Relaxed surfaces of Mg2InN (P63/mmc)

Miller indices refer to the conventional cell with roughly a = 3.3 Å, c = 15.1 Å. A slab's termination, or an adsorbate's site, needn't be the most stable one. Unless it was free, the lattice is the bulk crystal's, which may come from another functional.

A (0001) slab with Cl added as an adsorbate (ClIn8Mg16N8), relaxed in RPBE with the first 16 atoms held:
33
Lattice="6.5536 0 0 -3.2768 5.6756 0 0 0 27.0132" pbc="T T F"
In 1.638 0.946 5.837
In 4.915 0.946 5.837
In 0 3.784 5.837
In 3.277 3.784 5.837
Mg 0 1.892 8.758
Mg 3.277 1.892 8.758
Mg -1.638 4.73 8.758
Mg 1.638 4.73 8.758
N 0 0 9.796
N 3.277 0 9.796
N -1.638 2.838 9.796
N 1.638 2.838 9.796
Mg 1.638 0.946 10.841
Mg 4.915 0.946 10.841
Mg 0 3.784 10.841
Mg 3.277 3.784 10.841
In 1.607 4.712 13.498
In -0.037 1.876 13.679
In 3.247 1.875 13.686
In -1.671 4.705 13.679
Mg 1.589 0.917 16.297
Mg 4.865 0.961 16.366
Mg -0.087 3.733 16.367
Mg 3.264 3.732 16.366
N 1.588 2.816 17.465
N -0.045 5.643 17.465
N 3.22 5.643 17.463
N 4.865 2.809 17.725
Mg 1.588 4.7 18.322
Mg 0.019 1.822 18.47
Mg 3.156 1.822 18.47
Mg -1.689 4.781 18.47
Cl 1.584 0.915 20.397

A (0001) slab with Cl added as an adsorbate (ClIn8Mg16N8), relaxed in RPBE with the first 16 atoms held:
33
Lattice="6.5536 0 0 -3.2768 5.6756 0 0 0 27.0132" pbc="T T F"
In 1.638 0.946 5.837
In 4.915 0.946 5.837
In 0 3.784 5.837
In 3.277 3.784 5.837
Mg 0 1.892 8.758
Mg 3.277 1.892 8.758
Mg -1.638 4.73 8.758
Mg 1.638 4.73 8.758
N 0 0 9.796
N 3.277 0 9.796
N -1.638 2.838 9.796
N 1.638 2.838 9.796
Mg 1.638 0.946 10.841
Mg 4.915 0.946 10.841
Mg 0 3.784 10.841
Mg 3.277 3.784 10.841
In 0 1.903 13.595
In -1.629 4.724 13.595
In 1.629 4.724 13.595
In 3.277 1.892 13.736
Mg 1.651 0.953 16.296
Mg 4.902 0.953 16.296
Mg 3.277 3.769 16.296
Mg 0 3.784 16.448
N 0 0 17.277
N -1.633 2.841 17.63
N 1.633 2.841 17.63
N 0 5.669 17.63
Mg 0 1.791 18.433
Mg 3.277 1.892 18.406
Mg -1.725 4.78 18.433
Mg 1.725 4.78 18.433
Cl 0 0 20.439

A (0001) slab with Cl added as an adsorbate (ClIn8Mg16N8), relaxed in RPBE with the first 16 atoms held:
33
Lattice="6.5536 0 0 -3.2768 5.6756 0 0 0 27.0132" pbc="T T F"
In 1.638 0.946 5.837
In 4.915 0.946 5.837
In 0 3.784 5.837
In 3.277 3.784 5.837
Mg 0 1.892 8.758
Mg 3.277 1.892 8.758
Mg -1.638 4.73 8.758
Mg 1.638 4.73 8.758
N 0 0 9.796
N 3.277 0 9.796
N -1.638 2.838 9.796
N 1.638 2.838 9.796
Mg 1.638 0.946 10.841
Mg 4.915 0.946 10.841
Mg 0 3.784 10.841
Mg 3.277 3.784 10.841
In 0 1.892 13.643
In 3.277 1.889 13.628
In -1.636 4.731 13.628
In 1.636 4.731 13.628
Mg 1.621 0.956 16.33
Mg 4.933 0.956 16.33
Mg 0 3.763 16.33
Mg 3.277 3.784 16.296
N 1.644 2.841 17.493
N 4.909 2.841 17.493
N 3.277 5.669 17.493
N 3.277 0 17.589
Mg 3.277 1.912 18.382
Mg -1.656 4.72 18.382
Mg 1.656 4.72 18.382
Mg 0 1.892 18.469
Cl 0 1.892 20.791

A (0001) slab with OH added as an adsorbate (HIn8Mg16N8O), relaxed in RPBE with the first 16 atoms held:
34
Lattice="6.5536 0 0 -3.2768 5.6756 0 0 0 27.0132" pbc="T T F"
In 1.638 0.946 5.837
In 4.915 0.946 5.837
In 0 3.784 5.837
In 3.277 3.784 5.837
Mg 0 1.892 8.758
Mg 3.277 1.892 8.758
Mg -1.638 4.73 8.758
Mg 1.638 4.73 8.758
N 0 0 9.796
N 3.277 0 9.796
N -1.638 2.838 9.796
N 1.638 2.838 9.796
Mg 1.638 0.946 10.841
Mg 4.915 0.946 10.841
Mg 0 3.784 10.841
Mg 3.277 3.784 10.841
In 1.638 4.73 13.532
In -0.005 1.895 13.708
In 3.282 1.895 13.708
In -1.638 4.724 13.708
Mg 1.638 0.946 16.378
Mg 4.915 1.005 16.497
Mg -0.051 3.754 16.497
Mg 3.328 3.754 16.497
N 1.638 2.844 17.488
N 0.005 5.672 17.488
N 3.271 5.672 17.488
N -1.638 2.838 17.829
Mg 1.638 4.73 18.417
Mg 0.114 1.826 18.598
Mg 3.162 1.826 18.598
Mg -1.638 4.862 18.598
O 1.638 0.946 19.872
H 1.638 0.946 20.84

A (0001) slab with OH added as an adsorbate (HIn8Mg16N8O), relaxed in RPBE with the first 16 atoms held:
34
Lattice="6.5536 0 0 -3.2768 5.6756 0 0 0 27.0132" pbc="T T F"
In 1.638 0.946 5.837
In 4.915 0.946 5.837
In 0 3.784 5.837
In 3.277 3.784 5.837
Mg 0 1.892 8.758
Mg 3.277 1.892 8.758
Mg -1.638 4.73 8.758
Mg 1.638 4.73 8.758
N 0 0 9.796
N 3.277 0 9.796
N -1.638 2.838 9.796
N 1.638 2.838 9.796
Mg 1.638 0.946 10.841
Mg 4.915 0.946 10.841
Mg 0 3.784 10.841
Mg 3.277 3.784 10.841
In 0 1.907 13.617
In -1.626 4.722 13.617
In 1.626 4.722 13.617
In 3.277 1.892 13.793
Mg 1.672 0.965 16.388
Mg 4.882 0.965 16.388
Mg 3.277 3.745 16.388
Mg 0 3.784 16.612
N 0 0 17.232
N -1.635 2.84 17.703
N 1.635 2.84 17.703
N 0 5.671 17.703
Mg 0 1.741 18.543
Mg 3.277 1.892 18.53
Mg -1.769 4.805 18.543
Mg 1.769 4.805 18.543
O 0 0 19.897
H 0 0 20.87
